Relaxed structures from a DFT study of the coincidence interface of RuAl(110) with O-terminated α-quartz SiO2(0001)

They can include metastable forms and reference structures, such as a clean host or a free molecule. Learned potentials proposed many of the starting structures, and made any amorphous part.

A slab (Al46O72Ru46Si30), relaxed in r2SCAN with the first 18 atoms held:
194
Lattice="0 8.4365 0 -14.9137 0 0 0 0 30.2904" pbc="T T F"
Si -11.898 1.631 23.124
Si -6.927 1.631 23.124
Si -1.956 1.631 23.124
Si -14.384 5.85 23.124
Si -9.413 5.85 23.124
Si -4.441 5.85 23.124
O -10.422 1.867 23.763
O -5.451 1.867 23.763
O -0.48 1.867 23.763
O -12.908 6.085 23.763
O -7.937 6.085 23.763
O -2.966 6.085 23.763
O -12.908 1.135 24.29
O -7.937 1.135 24.29
O -2.966 1.135 24.29
O -10.422 5.353 24.29
O -5.451 5.353 24.29
O -0.48 5.353 24.29
Al -13.528 1.738 5.413
Al -10.552 1.736 5.429
Al -7.571 1.739 5.423
Al -4.588 1.744 5.399
Al -1.59 1.735 5.411
Ru -12.035 3.841 5.394
Ru -9.067 3.841 5.415
Ru -6.084 3.848 5.373
Ru -3.08 3.85 5.376
Ru -0.102 3.85 5.387
Al -13.515 5.956 5.417
Al -10.55 5.956 5.419
Al -7.581 5.954 5.406
Al -4.577 5.953 5.387
Al -1.598 5.963 5.392
Ru -12.036 8.067 5.404
Ru -9.06 8.067 5.399
Ru -6.081 8.063 5.396
Ru -3.097 8.068 5.362
Ru -0.097 8.065 5.37
Ru -12.054 1.734 7.513
Ru -9.062 1.739 7.507
Ru -6.065 1.717 7.49
Ru -3.096 1.736 7.479
Ru -0.098 1.741 7.496
Al -13.514 3.85 7.496
Al -10.568 3.843 7.529
Al -7.551 3.842 7.497
Al -4.595 3.844 7.464
Al -1.599 3.844 7.486
Ru -9.063 5.948 7.501
Ru -0.114 5.949 7.477
Ru -12.03 5.958 7.51
Ru -6.069 5.966 7.464
Ru -3.083 5.953 7.478
Al -13.536 8.06 7.49
Al -10.538 8.064 7.517
Al -7.587 8.064 7.513
Al -4.562 8.064 7.483
Al -1.598 8.069 7.456
Al -7.52 1.731 9.549
Al -1.612 1.753 9.532
Al -7.555 5.936 9.514
Al -13.575 5.967 9.533
Al -4.573 5.954 9.524
Al -13.547 1.731 9.627
Al -10.63 1.739 9.568
Al -4.562 1.739 9.61
Ru -9.048 3.804 9.619
Ru -6.056 3.844 9.605
Ru -0.086 3.841 9.588
Ru -3.119 3.852 9.575
Al -10.53 5.941 9.602
Al -1.575 5.949 9.576
Ru -12.048 8.044 9.619
Ru -6.049 8.058 9.597
Ru -3.06 8.058 9.593
Ru -0.132 8.072 9.581
Ru -12.061 3.86 9.674
Ru -9.067 8.082 9.667
Al -1.6 3.97 11.536
Al -13.581 8.097 11.593
Al -4.526 8.247 11.623
Ru -9.062 1.669 11.656
Al -10.408 3.831 11.698
Al -4.561 3.814 11.735
Al -7.545 3.873 11.712
Ru -12.179 5.898 11.748
Ru -6.002 5.939 11.693
Ru -8.941 5.995 11.725
Ru -3.15 5.992 11.731
Al -10.695 8.034 11.746
Al -1.579 7.999 11.702
Al -7.414 8.055 11.686
Ru -6.147 1.787 11.822
Ru -2.957 1.803 11.801
Ru -0.278 1.751 11.835
Al -13.605 3.763 11.767
Ru -12.084 1.726 11.889
Ru -0.056 5.955 11.87
Ru -4.62 6.709 13.527
Ru -10.593 5.867 13.574
Ru -9.067 7.95 13.63
Ru -7.8 1.568 13.744
Al -4.544 1.638 13.805
Ru -10.496 1.84 13.811
Ru -11.81 3.827 13.763
Al -1.804 5.736 13.808
Al -13.773 1.265 13.923
Al -1.171 2.716 13.944
Al -7.383 6.019 13.93
Al -13.444 6.435 14.159
O -4.555 0.084 14.719
O -2.061 4.107 14.717
O -7.455 4.481 14.689
O -14.306 8.129 14.797
O -13.348 4.759 14.921
O -11.897 6.853 15.001
O -10.146 0.329 15.119
O -14.617 2.508 15.088
O -8.899 2.462 15.139
O -4.306 2.8 15.054
O -6.304 6.827 15.062
O -1.645 6.822 15.121
Si -3.307 3.75 15.842
Si -8.25 3.767 15.873
Si -0.679 7.833 15.881
Si -5.618 8.031 15.89
Si -13.834 3.661 16.034
Si -11.124 7.843 16.041
O -1.527 0.701 16.337
O -6.662 0.766 16.284
O -4.042 5.08 16.358
O -9.411 4.71 16.482
O -12.184 0.411 16.694
O -12.639 2.936 16.831
O -2.515 3.004 17.017
O -7.285 3.204 17.035
O -14.803 4.5 16.975
O -14.879 7.142 17.135
O -10.189 7.098 17.095
O -4.826 7.448 17.149
Si -6.912 1.741 17.622
Si -1.935 1.633 17.653
Si -12.094 1.666 17.736
Si -9.515 5.765 17.731
Si -4.351 5.99 17.7
Si -14.495 5.792 17.943
O -10.585 1.902 18.222
O -12.93 5.908 18.281
O -8.033 6.069 18.269
O -5.502 1.84 18.36
O -0.564 1.933 18.416
O -8.106 1.152 18.52
O -2.949 6.151 18.45
O -3.043 1.012 18.627
O -5.523 5.372 18.606
O -13.046 1.285 18.949
O -10.487 5.182 18.858
O -0.497 5.55 19.207
Si -9.493 1.402 19.359
Si -6.939 5.595 19.404
Si -4.425 1.305 19.461
Si -11.935 5.494 19.527
Si -14.516 1.386 19.617
Si -2.034 5.638 19.697
O -9.993 0.022 20.016
O -12.518 4.129 20.129
O -7.418 4.212 20.057
O -2.522 4.188 20.144
O -4.929 8.363 20.088
O -0.117 8.382 20.099
O -9.318 2.533 20.474
O -6.841 6.729 20.525
O -4.299 2.421 20.596
O -11.841 6.707 20.565
O -14.455 2.463 20.791
O -2.07 6.725 20.86
Si -8.39 3.629 21.249
Si -3.461 3.591 21.342
Si -10.893 7.849 21.257
Si -5.915 7.83 21.283
Si -13.445 3.594 21.369
Si -1.007 7.836 21.373
O -11.824 0.579 21.85
O -6.843 0.569 21.852
O -1.914 0.622 21.851
O -14.355 4.803 21.876
O -9.327 4.781 21.855
O -4.42 4.759 21.877
O -7.489 2.973 22.391
O -9.954 7.202 22.377
O -5.01 7.202 22.433
O -12.47 3.008 22.481
O -2.528 3.02 22.499
O -0.017 7.242 22.468

A slab (Al39O72Ru39Si30), relaxed in r2SCAN with the first 18 atoms held:
180
Lattice="0 8.4365 0 -14.9137 0 0 0 0 30.2904" pbc="T T F"
Si -11.898 1.631 23.124
Si -6.927 1.631 23.124
Si -1.956 1.631 23.124
Si -14.384 5.85 23.124
Si -9.413 5.85 23.124
Si -4.441 5.85 23.124
O -10.422 1.867 23.763
O -5.451 1.867 23.763
O -0.48 1.867 23.763
O -12.908 6.085 23.763
O -7.937 6.085 23.763
O -2.966 6.085 23.763
O -12.908 1.135 24.29
O -7.937 1.135 24.29
O -2.966 1.135 24.29
O -10.422 5.353 24.29
O -5.451 5.353 24.29
O -0.48 5.353 24.29
Ru -3.16 3.625 7.042
Ru -3.168 7.846 7.046
Al -7.657 1.516 7.111
Al -4.667 1.519 7.069
Al -1.655 1.515 7.081
Ru -12.112 3.631 7.116
Ru -9.138 3.609 7.106
Ru -6.167 3.63 7.073
Ru -0.161 3.62 7.086
Al -13.59 5.736 7.109
Al -10.608 5.731 7.138
Al -7.667 5.732 7.125
Al -4.663 5.733 7.065
Al -1.663 5.739 7.073
Ru -12.096 7.834 7.111
Ru -6.164 7.84 7.065
Ru -9.136 7.861 7.122
Ru -0.164 7.851 7.059
Al -13.577 1.514 7.159
Al -10.631 1.516 7.164
Ru -3.159 1.521 9.141
Al -4.653 3.619 9.145
Ru -3.173 5.736 9.141
Al -1.664 7.846 9.136
Ru -9.126 1.504 9.234
Ru -6.159 1.508 9.157
Ru -0.183 1.52 9.208
Al -13.593 3.615 9.225
Al -10.623 3.617 9.197
Al -7.656 3.626 9.203
Al -1.671 3.633 9.152
Ru -12.104 5.733 9.209
Ru -9.135 5.727 9.237
Ru -6.146 5.728 9.171
Ru -0.173 5.746 9.167
Al -10.62 7.834 9.222
Al -7.631 7.826 9.2
Al -4.665 7.846 9.152
Al -13.606 7.851 9.18
Ru -12.099 1.503 9.275
Al -4.647 1.515 11.203
Al -13.595 5.725 11.24
Al -1.697 5.755 11.201
Ru -3.153 7.86 11.231
Al -13.625 1.546 11.323
Al -7.627 1.498 11.302
Al -1.685 1.533 11.281
Ru -6.137 3.615 11.251
Ru -3.165 3.628 11.255
Ru -0.221 3.652 11.309
Al -10.654 5.742 11.326
Al -7.59 5.71 11.287
Al -4.646 5.735 11.273
Ru -6.144 7.835 11.295
Ru -0.134 7.859 11.328
Al -10.588 1.466 11.353
Ru -12.043 3.596 11.404
Ru -9.189 3.636 11.369
Ru -12.161 7.84 11.375
Ru -9.121 7.78 11.371
Al -7.543 3.422 13.21
Al -13.687 3.729 13.199
Al -4.671 3.847 13.221
Al -4.602 7.583 13.225
Al -1.752 8.095 13.205
Ru -5.966 1.481 13.323
Al -1.725 3.457 13.309
Ru -0.229 5.893 13.298
Al -10.59 7.767 13.345
Ru -9.131 1.53 13.405
Ru -3.348 1.537 13.352
Ru -0.082 1.517 13.45
Ru -12.184 5.702 13.369
Ru -6.279 5.715 13.439
Ru -2.929 5.737 13.358
Al -7.614 7.975 13.364
Ru -13.568 7.767 13.536
Al -10.699 3.574 13.701
O -4.899 0.131 14.717
O -7.371 4.319 14.736
O -1.52 7.109 14.721
O -9.708 0.025 14.819
O -4.33 2.923 14.763
O -14.038 2.989 14.789
O -2.215 4.319 14.838
O -11.808 7.316 14.781
O -11.883 4.274 14.937
O -7.011 7.138 14.878
O -9.527 2.978 14.965
O -14.501 0.327 15.059
Si -3.394 3.759 15.845
Si -5.982 8.002 15.841
Si -13.169 3.831 15.893
Si -8.454 3.855 15.873
Si -0.796 8.03 15.903
Si -10.867 8.103 15.929
O -1.926 0.592 16.442
O -11.78 0.865 16.429
O -4.363 4.879 16.441
O -14.13 5.033 16.358
O -9.332 5.06 16.439
O -6.866 0.743 16.456
O -2.679 2.963 17.017
O -7.693 3.087 17.047
O -5.165 7.236 16.972
O -0.128 7.275 17.125
O -12.605 3.134 17.202
O -10.229 7.326 17.155
Si -2.102 1.618 17.708
Si -7.069 1.747 17.726
Si -14.454 5.892 17.721
Si -4.572 5.906 17.694
Si -12.006 1.75 17.788
Si -9.55 5.977 17.767
O -0.658 1.868 18.355
O -5.629 1.991 18.385
O -8.11 6.228 18.417
O -3.133 6.153 18.356
O -10.575 1.964 18.456
O -13.06 6.139 18.456
O -0.678 5.244 18.646
O -13.094 1.083 18.744
O -3.19 1.065 18.734
O -5.66 5.344 18.72
O -8.124 1.126 18.752
O -10.592 5.31 18.775
Si -14.515 1.347 19.499
Si -4.595 1.368 19.501
Si -7.063 5.594 19.511
Si -2.068 5.556 19.457
Si -9.521 1.359 19.55
Si -12 5.558 19.556
O -7.591 4.171 20.035
O -2.605 4.157 20.029
O -5.135 8.394 20.037
O -12.508 4.139 20.09
O -10.037 8.37 20.072
O -0.093 8.377 20.075
O -14.39 2.46 20.636
O -1.896 6.639 20.618
O -9.376 2.421 20.728
O -4.424 2.437 20.672
O -11.86 6.641 20.716
O -6.909 6.637 20.706
Si -13.439 3.587 21.321
Si -8.437 3.602 21.325
Si -3.475 3.595 21.305
Si -10.925 7.813 21.336
Si -5.973 7.811 21.323
Si -0.996 7.802 21.314
O -1.924 0.543 21.877
O -11.852 0.566 21.869
O -6.899 0.555 21.881
O -14.35 4.784 21.865
O -9.368 4.784 21.871
O -4.391 4.78 21.87
O -12.482 2.988 22.444
O -7.444 3.014 22.426
O -2.492 2.995 22.41
O -4.976 7.222 22.42
O -0.031 7.213 22.437
O -9.948 7.231 22.451

A slab (Al40O72Ru40Si30), relaxed in r2SCAN with the first 18 atoms held:
182
Lattice="0 8.4365 0 -14.9137 0 0 0 0 30.2904" pbc="T T F"
Si -10.472 2.587 23.124
Si -5.501 2.587 23.124
Si -0.53 2.587 23.124
Si -12.958 6.805 23.124
Si -7.987 6.805 23.124
Si -3.015 6.805 23.124
O -11.948 2.351 23.763
O -6.977 2.351 23.763
O -2.006 2.351 23.763
O -14.434 6.57 23.763
O -9.462 6.57 23.763
O -4.491 6.57 23.763
O -14.434 3.084 24.29
O -9.462 3.084 24.29
O -4.491 3.084 24.29
O -11.948 7.302 24.29
O -6.977 7.302 24.29
O -2.006 7.302 24.29
Ru -9.098 0.531 7.002
Al -10.592 2.631 7.011
Al -7.603 2.64 7.035
Al -4.63 2.64 7.039
Al -1.625 2.645 7.047
Ru -12.073 4.738 7.039
Ru -9.102 4.744 7.038
Ru -6.117 4.756 7.033
Al -1.648 6.847 7.035
Al -13.553 6.853 7.019
Al -10.587 6.856 7.036
Al -7.616 6.859 7.006
Al -4.62 6.864 7.044
Ru -12.083 0.526 7.055
Ru -6.113 0.529 7.054
Ru -3.126 0.54 7.056
Ru -0.147 0.517 7.052
Al -13.569 2.628 7.057
Ru -0.137 4.743 7.061
Ru -3.133 4.75 7.058
Al -10.566 0.516 9.133
Al -7.629 0.54 9.136
Ru -12.058 2.626 9.128
Ru -9.117 2.649 9.098
Ru -6.107 2.644 9.122
Ru -3.127 2.633 9.12
Ru -0.145 2.622 9.142
Ru -12.084 6.847 9.12
Ru -9.081 6.845 9.106
Ru -0.133 6.846 9.098
Ru -6.141 6.866 9.109
Ru -3.131 6.855 9.13
Al -13.587 0.523 9.179
Al -4.607 0.527 9.169
Al -1.634 0.519 9.162
Al -13.549 4.728 9.157
Al -10.606 4.749 9.165
Al -7.585 4.744 9.152
Al -1.634 4.736 9.175
Al -4.642 4.753 9.151
Al -7.696 2.61 11.127
Al -4.754 6.846 11.131
Al -1.515 6.778 11.132
Al -10.524 6.867 11.144
Al -13.483 2.623 11.171
Al -4.528 2.616 11.173
Al -1.706 2.685 11.19
Ru -9.081 4.754 11.235
Al -13.639 6.868 11.19
Ru -12.059 0.491 11.252
Ru -9.101 0.526 11.269
Ru -6.123 0.574 11.261
Al -10.581 2.631 11.254
Ru -0.095 4.688 11.301
Ru -3.17 4.792 11.296
Al -7.607 6.877 11.252
Ru -3.084 0.417 11.388
Ru -0.213 0.6 11.36
Ru -6.091 4.682 11.364
Ru -12.105 4.793 11.351
Ru -3.108 7.032 13.031
Ru -6.189 2.854 13.121
Al -13.464 0.281 13.182
Al -4.76 0.803 13.244
Ru -0.103 2.489 13.192
Al -10.476 4.445 13.222
Al -1.617 4.726 13.213
Ru -12.011 6.701 13.177
Al -7.597 0.323 13.288
Al -10.598 0.772 13.3
Ru -3.081 2.613 13.313
Al -7.706 5.112 13.254
Ru -0.242 6.874 13.323
Ru -12.249 2.645 13.366
Ru -8.835 2.623 13.369
Ru -9.359 6.893 13.371
Ru -5.903 6.875 13.373
Al -13.754 4.8 13.658
Al -4.389 4.757 13.666
Al -1.656 0.558 13.974
O -7.392 3.999 14.644
O -13.624 1.297 14.68
O -2.778 4.338 14.731
O -0.464 5.156 14.746
O -10.789 5.516 14.669
O -5.159 0.031 14.804
O -8.039 1.224 14.816
O -10.176 8.292 14.813
O -12.781 3.985 14.965
O -5.372 5.516 15.001
O -2.921 1.275 15.079
O -0.563 8.088 15.11
Si -14.225 0.345 15.91
Si -9.028 0.416 15.856
Si -4.028 0.392 15.934
Si -6.422 4.593 15.862
Si -1.558 4.551 15.865
Si -11.578 4.654 15.856
O -0.787 3.264 16.387
O -10.507 3.623 16.444
O -3.194 7.55 16.411
O -13.048 7.795 16.374
O -5.534 3.424 16.487
O -8.106 7.706 16.475
O -9.764 1.24 16.999
O -7.329 5.32 16.952
O -12.254 5.464 17.036
O -2.152 5.354 17.09
O -14.795 1.062 17.206
O -4.732 1.097 17.176
Si -10.342 2.581 17.699
Si -7.854 6.671 17.703
Si -2.864 6.671 17.74
Si -12.814 6.832 17.688
Si -0.476 2.448 17.782
Si -5.371 2.456 17.791
O -11.795 2.339 18.333
O -6.827 2.227 18.412
O -9.264 6.434 18.423
O -14.236 6.577 18.375
O -1.88 2.237 18.499
O -4.256 6.375 18.465
O -9.268 3.128 18.746
O -14.266 3.151 18.678
O -6.715 7.234 18.672
O -11.699 7.41 18.672
O -1.795 7.361 18.703
O -4.332 3.109 18.812
Si -12.854 2.88 19.465
Si -7.862 2.857 19.519
Si -5.336 7.028 19.514
Si -10.325 7.08 19.494
Si -0.395 7.101 19.498
Si -2.926 2.862 19.588
O -4.842 0.029 20.036
O -9.784 0.051 20.037
O -12.342 4.282 20.046
O -7.316 4.274 20.038
O -14.829 0.072 20.08
O -2.389 4.286 20.079
O -12.99 1.779 20.614
O -0.538 5.99 20.635
O -8.011 1.806 20.709
O -10.537 6.017 20.662
O -5.518 6.007 20.722
O -3.072 1.802 20.764
Si -13.91 0.634 21.315
Si -8.943 0.628 21.324
Si -4.009 0.608 21.335
Si -11.455 4.843 21.31
Si -6.465 4.838 21.327
Si -1.475 4.851 21.319
O -10.527 3.662 21.868
O -5.538 3.654 21.874
O -0.56 3.658 21.867
O -12.99 7.883 21.869
O -8.019 7.881 21.878
O -3.067 7.869 21.872
O -14.872 1.228 22.436
O -9.94 1.214 22.421
O -5.006 1.192 22.433
O -12.428 5.433 22.427
O -7.459 5.427 22.425
O -2.44 5.447 22.437

A slab (Al41O72Ru41Si30), relaxed in r2SCAN with the first 18 atoms held:
184
Lattice="0 8.4365 0 -14.9137 0 0 0 0 30.2904" pbc="T T F"
Si -11.898 1.631 23.124
Si -6.927 1.631 23.124
Si -1.956 1.631 23.124
Si -14.384 5.85 23.124
Si -9.413 5.85 23.124
Si -4.441 5.85 23.124
O -10.422 1.867 23.763
O -5.451 1.867 23.763
O -0.48 1.867 23.763
O -12.908 6.085 23.763
O -7.937 6.085 23.763
O -2.966 6.085 23.763
O -12.908 1.135 24.29
O -7.937 1.135 24.29
O -2.966 1.135 24.29
O -10.422 5.353 24.29
O -5.451 5.353 24.29
O -0.48 5.353 24.29
Al -13.051 1.194 6.807
Al -10.071 1.187 6.829
Al -7.095 1.207 6.838
Al -4.161 1.211 6.821
Al -1.154 1.198 6.786
Ru -14.554 3.297 6.757
Ru -11.544 3.304 6.785
Ru -8.594 3.307 6.84
Ru -5.642 3.316 6.795
Ru -2.655 3.309 6.782
Al -13.055 5.41 6.795
Al -10.052 5.427 6.805
Al -7.111 5.416 6.834
Al -4.154 5.413 6.808
Al -1.155 5.413 6.795
Ru -14.572 7.52 6.763
Ru -11.56 7.528 6.781
Ru -8.562 7.534 6.804
Ru -5.625 7.531 6.843
Ru -2.671 7.529 6.794
Al -13.036 3.29 8.849
Al -1.137 3.302 8.842
Ru -14.57 1.176 8.861
Ru -11.567 1.165 8.913
Ru -8.581 1.214 8.923
Ru -5.622 1.186 8.939
Ru -2.648 1.204 8.878
Al -10.107 3.296 8.946
Al -7.097 3.311 8.946
Al -4.162 3.307 8.885
Ru -14.56 5.412 8.865
Ru -11.546 5.418 8.871
Ru -8.594 5.397 8.927
Ru -5.621 5.44 8.919
Ru -2.659 5.408 8.878
Al -13.078 7.511 8.851
Al -10.049 7.518 8.88
Al -1.172 7.516 8.858
Al -7.118 7.527 8.964
Al -4.117 7.53 8.956
Al -1.17 1.209 10.931
Ru -14.534 3.278 10.915
Ru -2.651 3.322 10.947
Al -12.998 5.405 10.864
Al -1.172 5.413 10.894
Al -13.107 1.191 10.971
Al -10.028 1.216 10.971
Al -4.105 1.212 11.004
Ru -5.617 3.322 11.034
Al -10.118 5.402 11.019
Al -7.074 5.448 11.013
Al -4.176 5.451 11.028
Ru -14.552 7.531 10.993
Ru -11.611 7.537 11.003
Al -7.125 1.21 11.07
Ru -11.609 3.279 11.076
Ru -8.61 3.34 11.079
Ru -8.633 7.521 11.058
Ru -2.595 7.532 11.063
Ru -5.606 7.565 11.088
Al -1.084 3.29 12.907
Ru -14.523 5.365 12.862
Ru -14.676 1.1 13.048
Ru -11.558 1.164 12.984
Al -7.062 3.061 13.035
Al -4.173 3.474 13.021
Ru -2.581 5.375 13.042
Al -10.116 7.323 13.03
Ru -5.418 1.206 13.138
Ru -2.6 1.269 13.094
Ru -8.517 5.398 13.052
Ru -13.079 7.392 13.111
Al -4.095 7.375 13.149
Al -7.155 7.742 13.068
Ru -8.81 1.226 13.225
Al -13.165 3.188 13.163
Al -10.113 3.391 13.198
Ru -11.71 5.368 13.243
Ru -5.798 5.465 13.234
Al -1.126 7.455 13.19
O -7.343 4.144 14.475
O -3.874 2.707 14.639
O -10.148 8.311 14.556
O -4.664 8.315 14.625
O -6.771 6.921 14.655
O -9.428 2.75 14.793
O -13.2 2.944 15.027
Al -0.617 5.333 15.03
Al -13.075 1.103 15.128
O -1.098 7.084 15.065
O -2.213 4.646 15.198
O -12.586 7.717 15.227
O -11.779 5.117 15.276
O -14.781 0.927 15.435
Si -8.382 3.657 15.69
Si -5.818 7.797 15.686
Si -3.331 3.66 15.868
Si -11.096 8.019 15.862
Si -12.815 4.18 16.021
Si -0.734 8.223 16.175
O -6.721 0.504 16.363
O -9.151 4.899 16.361
O -14.288 5.015 16.4
O -11.695 1.074 16.452
O -4.536 4.517 16.497
O -2.089 0.396 16.747
O -7.554 2.877 16.812
O -5.064 7.005 16.837
O -2.568 2.907 17.046
O -10.275 7.21 16.958
O -14.81 7.444 17.306
O -12.35 3.43 17.364
Si -6.952 1.575 17.579
Si -4.592 5.69 17.64
Si -9.494 5.897 17.607
Si -14.418 5.984 17.846
Si -2.099 1.6 17.852
Si -11.863 1.975 17.888
O -5.541 1.887 18.283
O -3.128 5.953 18.261
O -8.097 6.25 18.314
O -0.591 1.834 18.365
O -12.942 6.017 18.395
O -10.402 2.009 18.469
O -8.017 1.054 18.663
O -13.001 1.237 18.726
O -10.5 5.262 18.684
O -5.676 5.318 18.744
O -0.649 5.299 18.698
O -3.112 1.174 18.989
Si -9.36 1.329 19.539
Si -14.437 1.378 19.518
Si -4.615 1.395 19.549
Si -11.862 5.513 19.533
Si -2.091 5.546 19.462
Si -7.095 5.626 19.469
O -7.632 4.216 20.012
O -9.959 8.37 20.044
O -12.381 4.126 20.132
O -2.566 4.152 20.085
O -14.888 8.396 20.106
O -5.137 8.415 20.072
O -1.922 6.732 20.518
O -14.34 2.509 20.631
O -11.778 6.665 20.624
O -9.24 2.362 20.737
O -4.553 2.529 20.671
O -6.953 6.68 20.656
Si -13.383 3.617 21.336
Si -8.397 3.614 21.335
Si -3.512 3.601 21.318
Si -10.873 7.837 21.304
Si -6.003 7.813 21.329
Si -0.978 7.827 21.288
O -11.817 0.584 21.835
O -1.894 0.574 21.847
O -14.309 4.816 21.834
O -6.931 0.561 21.876
O -9.377 4.759 21.882
O -4.394 4.819 21.85
O -7.392 3.045 22.435
O -2.55 2.976 22.42
O -9.933 7.229 22.432
O -5.019 7.215 22.43
O -0.065 7.192 22.422
O -12.468 3.003 22.475

A slab (Al42O72Ru42Si30), relaxed in r2SCAN with the first 18 atoms held:
186
Lattice="0 8.4365 0 -14.9137 0 0 0 0 30.2904" pbc="T T F"
Si -11.898 1.631 23.124
Si -6.927 1.631 23.124
Si -1.956 1.631 23.124
Si -14.384 5.85 23.124
Si -9.413 5.85 23.124
Si -4.441 5.85 23.124
O -10.422 1.867 23.763
O -5.451 1.867 23.763
O -0.48 1.867 23.763
O -12.908 6.085 23.763
O -7.937 6.085 23.763
O -2.966 6.085 23.763
O -12.908 1.135 24.29
O -7.937 1.135 24.29
O -2.966 1.135 24.29
O -10.422 5.353 24.29
O -5.451 5.353 24.29
O -0.48 5.353 24.29
Al -0.966 5.37 6.545
Ru -2.514 7.48 6.548
Al -9.957 1.148 6.644
Al -12.905 1.157 6.596
Al -7.006 1.162 6.609
Al -4.029 1.164 6.581
Al -1.002 1.158 6.563
Ru -14.4 3.252 6.565
Ru -11.42 3.261 6.617
Ru -5.528 3.267 6.587
Ru -2.512 3.266 6.572
Al -12.92 5.367 6.623
Al -9.968 5.386 6.588
Al -6.991 5.379 6.626
Al -4.038 5.374 6.571
Ru -14.41 7.484 6.559
Ru -11.448 7.488 6.599
Ru -8.469 7.486 6.591
Ru -5.512 7.496 6.599
Ru -8.488 3.27 6.656
Ru -14.414 1.145 8.647
Ru -2.516 1.169 8.636
Al -0.99 3.265 8.648
Ru -2.48 5.374 8.595
Al -1.028 7.492 8.625
Ru -11.455 1.137 8.737
Ru -8.464 1.175 8.727
Ru -5.515 1.159 8.687
Al -12.908 3.263 8.696
Al -4.038 3.274 8.669
Ru -14.427 5.382 8.684
Ru -11.426 5.377 8.71
Ru -8.512 5.368 8.689
Ru -5.489 5.394 8.697
Al -12.949 7.472 8.69
Al -9.951 7.491 8.69
Al -6.998 7.489 8.718
Al -3.978 7.498 8.671
Al -9.986 3.255 8.797
Al -6.979 3.281 8.763
Al -0.967 1.215 10.648
Al -3.833 5.444 10.631
Al -4.047 1.211 10.707
Ru -2.529 3.257 10.734
Al -12.882 5.37 10.724
Al -7.1 5.433 10.684
Al -1.055 5.373 10.708
Al -12.973 1.154 10.819
Al -9.933 1.183 10.79
Al -6.988 1.188 10.844
Ru -14.407 3.267 10.758
Ru -14.46 7.494 10.806
Ru -11.497 7.487 10.844
Ru -8.522 7.505 10.817
Ru -5.436 7.514 10.808
Ru -2.451 7.576 10.828
Ru -8.474 3.287 10.93
Ru -5.489 3.324 10.911
Al -9.984 5.358 10.873
Ru -11.475 3.244 10.951
Ru -5.419 5.296 12.533
Ru -2.46 1.021 12.659
Al -1.02 3.263 12.736
Ru -14.447 5.333 12.736
Ru -2.523 5.359 12.824
Al -6.921 7.543 12.753
Ru -14.59 1.063 12.856
Ru -11.398 1.128 12.862
Ru -8.496 1.058 12.947
Ru -5.389 1.169 12.871
Ru -8.365 5.505 12.948
Ru -13.051 7.372 12.942
Al -10.068 7.357 12.864
Al -13.064 3.162 13.022
Al -7.006 3.192 13.022
Al -3.89 3.222 12.994
Al -9.894 3.314 13.086
Ru -11.579 5.331 13.068
Al -4.046 7.399 13.106
Al -1.007 7.369 13.129
O -10.258 8.15 14.586
O -4.839 8.273 14.562
Ru -8.343 7.385 14.726
O -9.451 2.793 14.787
O -4.036 2.929 14.764
O -7.177 3.947 14.842
O -13.125 2.951 14.891
Al -5.819 5.127 14.899
Al -0.566 5.352 14.933
Al -13.076 1.096 14.988
O -1.04 7.111 15.008
O -11.738 5.147 15.14
O -12.704 7.672 15.139
O -2.117 4.671 15.3
O -14.763 0.984 15.39
O -6.602 6.594 15.565
Si -8.489 3.587 15.818
Si -3.317 3.799 15.903
Si -12.754 4.191 15.891
Si -11.26 7.894 15.863
Si -5.683 7.924 15.907
Si -0.721 8.276 16.11
O -4.567 4.894 16.337
O -14.224 5.041 16.315
O -6.728 0.594 16.427
O -11.779 1 16.402
O -9.19 4.921 16.4
O -2.072 0.527 16.635
O -10.388 7.166 16.994
O -7.822 2.829 17.058
O -4.698 7.428 17.078
O -2.821 3.002 17.186
O -12.28 3.433 17.236
O -14.872 7.452 17.278
Si -7.042 1.576 17.717
Si -9.569 5.883 17.665
Si -4.518 5.955 17.717
Si -2.178 1.649 17.82
Si -11.904 1.958 17.805
Si -14.4 5.994 17.769
O -3.049 5.863 18.295
O -12.929 6.066 18.346
O -10.451 1.919 18.421
O -5.627 1.941 18.377
O -0.689 1.915 18.366
O -8.178 6.286 18.357
O -5.72 5.481 18.634
O -13.088 1.317 18.657
O -10.537 5.222 18.746
O -0.578 5.265 18.669
O -8.058 0.918 18.762
O -3.174 1.094 18.921
Si -14.506 1.423 19.483
Si -11.93 5.508 19.537
Si -1.984 5.494 19.493
Si -7.127 5.664 19.463
Si -9.436 1.291 19.552
Si -4.627 1.387 19.569
O -7.591 4.221 19.987
O -12.484 4.117 20.083
O -2.476 4.116 20.125
O -10.046 8.349 20.071
O -5.156 8.407 20.084
O -0.003 8.423 20.061
O -1.868 6.707 20.517
O -14.402 2.502 20.645
O -9.282 2.402 20.676
O -4.492 2.521 20.679
O -11.85 6.631 20.658
O -6.962 6.677 20.673
Si -13.425 3.601 21.333
Si -8.398 3.617 21.303
Si -3.474 3.607 21.337
Si -10.941 7.805 21.334
Si -6.015 7.811 21.349
Si -0.956 7.84 21.278
O -1.892 0.576 21.839
O -14.336 4.805 21.844
O -4.369 4.834 21.827
O -11.867 0.563 21.855
O -6.946 0.555 21.882
O -9.354 4.776 21.859
O -12.467 2.993 22.439
O -7.401 3.025 22.395
O -9.968 7.218 22.441
O -5.022 7.216 22.436
O -0.031 7.205 22.403
O -2.543 2.993 22.462
